Relaxed point defects in SiC (P3m1)

Each is one defect in a periodic cell, named by the atoms that it adds and removes. Nearby atoms may have rearranged, and its site needn't be the most stable one. Unless it was free, the lattice is the bulk crystal's, which may come from another functional.

One interstitial Ne atom (C280NeSi280), relaxed in r2SCAN:
561
Lattice="-6.1576 -10.6652 0 12.3152 -5.3326 0 1.5394 -7.9989 35.2431" pbc="T T T"
C 6.158 -15.997 1.882
C 1.54 -13.331 1.882
C 4.619 -13.331 1.881
C 7.697 -13.331 1.882
C -3.079 -10.664 1.882
C 0 -10.665 1.883
C 3.079 -10.665 1.882
C 6.158 -10.665 1.882
C 9.237 -10.665 1.882
C -1.539 -7.998 1.883
C 1.539 -7.998 1.883
C 4.618 -7.998 1.882
C 7.697 -7.998 1.882
C 10.776 -7.998 1.882
C 0 -5.332 1.883
C 3.079 -5.332 1.883
C 6.158 -5.332 1.882
C 9.237 -5.332 1.881
C 1.54 -2.665 1.883
C 4.619 -2.666 1.883
Si 3.08 -14.22 2.513
Si 6.158 -14.22 2.513
Si -4.618 -11.553 2.514
Si -1.539 -11.553 2.514
Si 1.54 -11.554 2.513
Si 4.619 -11.554 2.513
Si 7.698 -11.554 2.513
Si -3.078 -8.887 2.514
Si 0 -8.887 2.515
Si 3.079 -8.887 2.514
Si 6.158 -8.887 2.513
Si 9.237 -8.887 2.513
Si -1.539 -6.221 2.514
Si 1.54 -6.221 2.515
Si 4.619 -6.221 2.514
Si 7.698 -6.22 2.513
Si 10.777 -6.221 2.513
Si 0.001 -3.555 2.514
Si 3.079 -3.554 2.514
Si 6.159 -3.555 2.513
C 0.001 -14.22 4.405
C 3.08 -14.22 4.405
C 6.158 -14.22 4.405
C -4.618 -11.554 4.406
C -1.539 -11.554 4.406
C 1.54 -11.554 4.406
C 4.618 -11.554 4.405
C 7.697 -11.554 4.405
C -3.078 -8.888 4.406
C 0 -8.887 4.407
C 3.078 -8.888 4.407
C 6.157 -8.887 4.405
C 9.236 -8.888 4.404
C -1.539 -6.222 4.407
C 1.54 -6.221 4.408
C 4.618 -6.221 4.407
C 7.697 -6.221 4.404
C 10.776 -6.222 4.405
C 0.001 -3.555 4.407
C 3.079 -3.555 4.407
Si 6.158 -15.997 5.03
Si -1.538 -13.331 5.03
Si 1.541 -13.332 5.03
Si 4.619 -13.332 5.03
Si 7.697 -13.332 5.031
Si -3.079 -10.665 5.031
Si 0.001 -10.665 5.03
Si 3.079 -10.665 5.031
Si 6.157 -10.664 5.029
Si 9.236 -10.665 5.029
Si -1.539 -7.999 5.032
Si 1.539 -7.998 5.033
Si 4.618 -7.998 5.031
Si 7.696 -7.998 5.028
Si 10.776 -7.999 5.029
Si 0 -5.332 5.033
Si 3.079 -5.332 5.033
Si 6.158 -5.332 5.03
Si 9.237 -5.332 5.028
Si 1.54 -2.666 5.032
C 3.078 -15.998 6.914
C 6.158 -15.998 6.917
C -1.537 -13.333 6.917
C 1.542 -13.333 6.916
C 4.619 -13.332 6.917
C 7.697 -13.331 6.917
C -3.077 -10.666 6.918
C 0.003 -10.666 6.917
C 3.079 -10.666 6.919
C 6.156 -10.663 6.915
C 9.236 -10.663 6.916
C -1.539 -7.999 6.92
C 1.54 -7.999 6.921
C 4.617 -7.998 6.919
C 7.694 -7.997 6.912
C 10.774 -8 6.915
C 0 -5.333 6.921
C 3.079 -5.333 6.92
C 6.157 -5.333 6.918
C 1.54 -2.667 6.92
Si 1.54 -15.11 7.544
Si 4.617 -15.111 7.541
Si 7.698 -15.109 7.547
Si -3.076 -12.444 7.544
Si 0.005 -12.445 7.541
Si 3.081 -12.444 7.546
Si 6.158 -12.44 7.542
Si 9.236 -12.44 7.543
Si -1.537 -9.778 7.544
Si 1.541 -9.777 7.547
Si 4.618 -9.776 7.546
Si 7.695 -9.773 7.539
Si 10.775 -9.776 7.545
Si 0 -7.111 7.549
Si 3.078 -7.11 7.549
Si 6.156 -7.109 7.544
Si 9.233 -7.111 7.538
Si 12.313 -7.111 7.543
Si 1.54 -4.444 7.549
Si 4.619 -4.444 7.547
C 6.151 -17.779 9.429
C 1.54 -15.112 9.433
C 4.613 -15.113 9.427
C 7.697 -15.11 9.434
C -3.073 -12.447 9.43
C 0.011 -12.449 9.427
C 3.082 -12.445 9.435
C 6.157 -12.437 9.427
C 9.236 -12.437 9.429
C -1.533 -9.781 9.43
C 1.542 -9.778 9.436
C 4.617 -9.774 9.435
C 7.693 -9.767 9.424
C 10.773 -9.776 9.434
C -0.001 -7.111 9.439
C 3.077 -7.11 9.437
C 6.153 -7.109 9.433
C 9.226 -7.114 9.423
C 1.539 -4.444 9.438
C 4.62 -4.445 9.435
Si 4.604 -16.894 10.041
Si -1.525 -11.563 10.042
Si 7.695 -11.539 10.041
Si 0.003 -14.224 10.061
Si 3.077 -14.223 10.062
Si 6.15 -14.216 10.053
Si -4.619 -11.563 10.053
Si 1.545 -11.556 10.062
Si 4.619 -11.551 10.062
Si -3.072 -8.884 10.053
Si 0.004 -8.89 10.064
Si 3.079 -8.887 10.065
Si 6.154 -8.884 10.061
Si 9.233 -8.886 10.058
Si -1.541 -6.219 10.063
Si 1.538 -6.221 10.066
Si 4.616 -6.221 10.064
Si 7.692 -6.223 10.06
Si -0.004 -3.556 10.064
Si 3.081 -3.557 10.064
C 4.567 -16.914 11.925
C 7.696 -16.92 11.927
C 6.129 -14.205 11.927
C 9.264 -14.206 11.927
C -1.488 -11.585 11.927
C 7.695 -11.499 11.926
C 9.231 -8.886 11.948
C 7.687 -6.226 11.95
C -3.074 -14.226 11.954
C 0.006 -14.231 11.951
C 3.072 -14.225 11.952
C 1.551 -11.558 11.951
C 4.619 -11.547 11.952
C 10.775 -11.548 11.953
C 0.008 -8.892 11.954
C 3.08 -8.886 11.954
C 6.153 -8.879 11.95
C 12.308 -8.891 11.954
C 1.537 -6.221 11.955
C 4.614 -6.222 11.953
Si 6.066 -16.05 12.544
Si 7.696 -13.229 12.544
Si -2.988 -10.719 12.544
Si 3.056 -16.001 12.586
Si -1.527 -13.351 12.587
Si -4.619 -13.342 12.578
Si 1.54 -13.335 12.585
Si 4.609 -13.327 12.578
Si 0.023 -10.669 12.587
Si 3.083 -10.663 12.585
Si 9.241 -10.651 12.587
Si 6.149 -10.646 12.586
Si -1.531 -7.995 12.578
Si 1.542 -7.999 12.586
Si 4.616 -7.995 12.585
Si 7.693 -7.999 12.585
Si 10.763 -8.011 12.587
Si -0.002 -5.332 12.586
Si 3.078 -5.335 12.586
Si 6.154 -5.339 12.585
Ne 7.696 -15.111 13.418
C -0.003 -16.003 14.481
C 3.062 -16.002 14.482
C 6.086 -16.038 14.512
C -4.618 -13.348 14.478
C -1.529 -13.345 14.482
C 1.538 -13.333 14.48
C 4.603 -13.323 14.478
C 7.696 -13.253 14.511
C -3.009 -10.707 14.511
C 0.016 -10.669 14.481
C 3.082 -10.662 14.48
C 6.153 -10.651 14.481
C 9.238 -10.655 14.482
C -1.525 -7.992 14.478
C 1.543 -7.998 14.48
C 4.617 -7.995 14.48
C 7.695 -7.999 14.481
C 10.766 -8.007 14.482
C 0 -5.333 14.48
C 3.078 -5.335 14.48
Si 1.531 -16.89 15.109
Si 4.583 -16.906 15.132
Si 7.696 -16.921 15.13
Si -3.075 -14.226 15.106
Si 0.004 -14.228 15.108
Si 3.073 -14.223 15.106
Si 6.128 -14.204 15.13
Si 9.266 -14.205 15.13
Si -1.503 -11.576 15.131
Si 1.548 -11.556 15.108
Si 10.777 -11.55 15.106
Si 4.618 -11.548 15.106
Si 7.696 -11.516 15.132
Si 0.007 -8.889 15.106
Si 3.08 -8.886 15.106
Si 6.153 -8.881 15.109
Si 9.233 -8.888 15.111
Si 12.311 -8.891 15.106
Si 1.539 -6.222 15.105
Si 4.615 -6.221 15.107
C 1.536 -16.888 16.999
C 4.605 -16.893 17.016
C 7.697 -16.892 17.01
C -3.077 -14.222 16.995
C 0.003 -14.223 16.998
C 3.078 -14.222 16.996
C 6.153 -14.217 17.01
C 9.241 -14.218 17.009
C -1.525 -11.562 17.014
C 1.544 -11.556 16.997
C 4.619 -11.552 16.996
C 10.776 -11.553 16.996
C 7.696 -11.54 17.015
C 0.003 -8.889 16.995
C 3.079 -8.887 16.994
C 6.156 -8.885 16.999
C 9.233 -8.886 17.001
C 12.314 -8.889 16.995
C 1.539 -6.221 16.994
C 4.617 -6.221 16.996
Si 3.072 -17.778 17.636
Si 6.153 -17.779 17.631
Si -1.538 -15.11 17.625
Si 1.54 -15.111 17.626
Si 4.613 -15.112 17.632
Si 7.697 -15.109 17.627
Si -3.073 -12.447 17.63
Si 0.009 -12.448 17.633
Si 3.082 -12.444 17.625
Si 6.157 -12.437 17.632
Si 9.237 -12.437 17.631
Si -1.532 -9.78 17.63
Si 1.542 -9.777 17.624
Si 4.618 -9.775 17.625
Si 7.695 -9.77 17.636
Si 10.775 -9.776 17.625
Si 0.001 -7.11 17.623
Si 3.078 -7.11 17.624
Si 6.155 -7.109 17.627
Si 1.54 -4.444 17.623
C 3.076 -17.776 19.521
C 6.157 -17.776 19.517
C -4.617 -15.109 19.512
C -1.538 -15.109 19.513
C 1.54 -15.109 19.515
C 4.617 -15.109 19.518
C 7.698 -15.109 19.515
C -3.076 -12.443 19.517
C 0.005 -12.445 19.519
C 3.08 -12.443 19.514
C 6.158 -12.441 19.518
C 9.237 -12.441 19.517
C -1.537 -9.777 19.517
C 1.541 -9.776 19.512
C 4.618 -9.776 19.513
C 7.696 -9.772 19.521
C 10.776 -9.776 19.514
C 0.001 -7.11 19.512
C 3.079 -7.11 19.512
C 6.157 -7.11 19.515
Si 4.617 -18.665 20.143
Si 7.698 -18.665 20.14
Si -3.078 -15.998 20.139
Si 0.001 -15.998 20.141
Si 3.078 -15.998 20.144
Si 6.158 -15.998 20.142
Si 9.238 -15.998 20.142
Si -1.536 -13.332 20.142
Si 1.542 -13.333 20.143
Si 4.619 -13.331 20.142
Si 7.698 -13.331 20.143
Si 10.778 -13.331 20.14
Si 0.003 -10.666 20.142
Si 3.08 -10.665 20.14
Si 6.157 -10.663 20.143
Si 9.237 -10.663 20.143
Si 12.316 -10.665 20.139
Si 1.541 -7.998 20.139
Si 4.618 -7.998 20.14
Si 7.696 -7.998 20.146
C 4.619 -18.664 22.029
C 7.698 -18.663 22.027
C -3.078 -15.997 22.027
C 0.001 -15.997 22.028
C 3.079 -15.997 22.03
C 6.159 -15.997 22.029
C 9.237 -15.997 22.029
C -1.538 -13.331 22.029
C 1.541 -13.331 22.029
C 4.619 -13.331 22.029
C 7.698 -13.331 22.029
C 10.777 -13.331 22.027
C 0.001 -10.664 22.028
C 3.08 -10.664 22.028
C 6.158 -10.664 22.03
C 9.237 -10.664 22.029
C 12.317 -10.665 22.027
C 1.54 -7.998 22.026
C 4.619 -7.998 22.028
C 7.697 -7.997 22.031
Si 6.159 -19.553 22.659
Si -1.538 -16.886 22.659
Si 1.54 -16.886 22.661
Si 4.619 -16.886 22.66
Si 7.698 -16.886 22.66
Si -3.078 -14.22 22.659
Si 0.001 -14.22 22.659
Si 3.08 -14.219 22.661
Si 6.158 -14.219 22.66
Si 9.238 -14.219 22.66
Si -1.538 -11.553 22.66
Si 1.541 -11.553 22.659
Si 4.619 -11.553 22.66
Si 7.698 -11.553 22.66
Si 10.777 -11.553 22.659
Si 0.001 -8.887 22.659
Si 3.08 -8.887 22.658
Si 6.158 -8.886 22.661
Si 9.237 -8.887 22.66
Si 1.541 -6.221 22.658
C 3.079 -19.553 24.552
C 6.158 -19.553 24.551
C -1.539 -16.887 24.552
C 1.54 -16.886 24.552
C 4.619 -16.886 24.552
C 7.697 -16.886 24.552
C -3.078 -14.22 24.551
C 0 -14.22 24.552
C 3.08 -14.22 24.552
C 6.158 -14.22 24.553
C 9.237 -14.22 24.552
C -1.539 -11.554 24.552
C 1.54 -11.554 24.552
C 4.618 -11.554 24.552
C 7.697 -11.554 24.552
C 10.776 -11.554 24.551
C 0 -8.887 24.551
C 3.079 -8.888 24.551
C 6.158 -8.887 24.552
C 1.54 -6.221 24.551
Si 1.54 -18.663 25.176
Si 4.619 -18.664 25.177
Si 7.698 -18.664 25.177
Si -3.078 -15.998 25.176
Si 0 -15.997 25.177
Si 3.079 -15.997 25.177
Si 6.158 -15.997 25.178
Si 9.237 -15.997 25.177
Si -1.539 -13.331 25.177
Si 1.54 -13.331 25.177
Si 4.619 -13.331 25.177
Si 7.697 -13.331 25.178
Si 10.776 -13.331 25.177
Si 0 -10.665 25.177
Si 3.079 -10.665 25.177
Si 6.158 -10.665 25.177
Si 9.237 -10.665 25.177
Si 12.316 -10.665 25.176
Si 1.54 -7.999 25.176
Si 4.618 -7.999 25.177
C 6.158 -21.33 27.063
C 1.54 -18.664 27.063
C 4.618 -18.664 27.064
C 7.697 -18.664 27.063
C -3.078 -15.997 27.063
C 0 -15.998 27.064
C 3.079 -15.998 27.064
C 6.158 -15.998 27.064
C 9.237 -15.997 27.064
C -1.539 -13.331 27.063
C 1.54 -13.332 27.063
C 4.619 -13.331 27.064
C 7.697 -13.331 27.064
C 10.776 -13.331 27.063
C 0.001 -10.665 27.063
C 3.079 -10.665 27.063
C 6.158 -10.665 27.064
C 9.236 -10.665 27.064
C 1.54 -7.998 27.063
C 4.619 -7.998 27.063
Si 4.618 -20.441 27.69
Si 7.697 -20.441 27.69
Si 0 -17.775 27.69
Si 3.079 -17.775 27.69
Si 6.157 -17.775 27.69
Si 9.237 -17.775 27.69
Si -1.539 -15.109 27.69
Si 1.54 -15.109 27.69
Si 4.618 -15.109 27.691
Si 7.697 -15.109 27.691
Si 10.776 -15.108 27.69
Si 0.001 -12.442 27.69
Si 3.079 -12.443 27.69
Si 6.157 -12.442 27.691
Si 9.236 -12.442 27.69
Si 12.315 -12.442 27.69
Si 1.54 -9.776 27.69
Si 4.618 -9.776 27.69
Si 7.697 -9.776 27.69
Si 3.079 -7.109 27.69
C 4.618 -20.442 29.576
C 7.697 -20.441 29.576
C -3.078 -17.775 29.576
C 0 -17.775 29.577
C 3.079 -17.775 29.577
C 6.158 -17.775 29.577
C 9.237 -17.775 29.577
C -1.539 -15.109 29.577
C 1.54 -15.109 29.577
C 4.618 -15.109 29.577
C 7.697 -15.109 29.577
C 10.776 -15.109 29.577
C 0 -12.443 29.577
C 3.079 -12.443 29.577
C 6.158 -12.443 29.577
C 9.236 -12.443 29.577
C 12.316 -12.443 29.576
C 1.54 -9.776 29.576
C 4.619 -9.776 29.577
C 7.697 -9.776 29.577
Si 7.697 -22.219 30.208
Si 0 -19.553 30.208
Si 3.079 -19.553 30.208
Si 6.158 -19.553 30.208
Si 9.237 -19.553 30.208
Si -1.539 -16.886 30.208
Si 1.539 -16.887 30.208
Si 4.618 -16.886 30.208
Si 7.697 -16.887 30.208
Si 10.776 -16.886 30.208
Si 0 -14.22 30.208
Si 3.079 -14.22 30.208
Si 6.157 -14.22 30.209
Si 9.237 -14.22 30.208
Si 12.316 -14.22 30.208
Si 1.539 -11.554 30.208
Si 4.618 -11.554 30.208
Si 7.697 -11.554 30.208
Si 10.776 -11.554 30.208
Si 3.079 -8.887 30.208
C 7.697 -22.218 32.1
C 0 -19.552 32.101
C 3.079 -19.552 32.1
C 6.158 -19.552 32.1
C 9.237 -19.552 32.1
C -1.539 -16.886 32.1
C 1.54 -16.886 32.101
C 4.619 -16.886 32.101
C 7.697 -16.886 32.1
C 10.776 -16.886 32.1
C 0.001 -14.219 32.1
C 3.079 -14.22 32.101
C 6.158 -14.22 32.101
C 9.237 -14.22 32.1
C 12.316 -14.22 32.1
C 1.54 -11.553 32.1
C 4.619 -11.553 32.101
C 7.697 -11.553 32.101
C 10.776 -11.553 32.1
C 3.079 -8.887 32.1
Si 1.54 -20.441 32.725
Si 4.619 -20.441 32.725
Si 7.697 -20.441 32.724
Si -3.078 -17.775 32.725
Si 0 -17.775 32.725
Si 3.079 -17.775 32.725
Si 6.158 -17.775 32.725
Si 9.237 -17.775 32.725
Si -1.539 -15.108 32.725
Si 1.54 -15.109 32.725
Si 4.619 -15.109 32.725
Si 7.698 -15.109 32.725
Si 10.776 -15.109 32.725
Si 0.001 -12.442 32.725
Si 3.079 -12.442 32.725
Si 6.158 -12.442 32.725
Si 9.237 -12.442 32.725
Si 12.316 -12.442 32.724
Si 1.54 -9.776 32.725
Si 4.619 -9.776 32.725
C 6.158 -23.107 34.611
C 1.54 -20.441 34.612
C 4.619 -20.441 34.612
C 7.697 -20.441 34.611
C -3.079 -17.775 34.611
C 0 -17.775 34.612
C 3.079 -17.775 34.612
C 6.158 -17.775 34.612
C 9.237 -17.775 34.612
C -1.539 -15.108 34.612
C 1.54 -15.108 34.612
C 4.618 -15.108 34.612
C 7.697 -15.108 34.612
C 10.776 -15.109 34.611
C 0 -12.442 34.612
C 3.079 -12.442 34.612
C 6.158 -12.442 34.612
C 9.237 -12.442 34.612
C 1.54 -9.776 34.612
C 4.618 -9.776 34.612
Si 3.079 -21.33 35.238
Si 6.158 -21.33 35.238
Si -1.539 -18.664 35.239
Si 1.54 -18.664 35.239
Si 4.619 -18.664 35.238
Si 7.697 -18.664 35.238
Si -3.078 -15.997 35.238
Si 0 -15.997 35.239
Si 3.079 -15.997 35.239
Si 6.158 -15.997 35.238
Si 9.237 -15.997 35.238
Si -1.539 -13.331 35.238
Si 1.54 -13.331 35.239
Si 4.618 -13.331 35.239
Si 7.697 -13.331 35.238
Si 10.776 -13.331 35.238
Si 0 -10.665 35.238
Si 3.079 -10.665 35.239
Si 6.158 -10.665 35.239
Si 1.54 -7.998 35.238
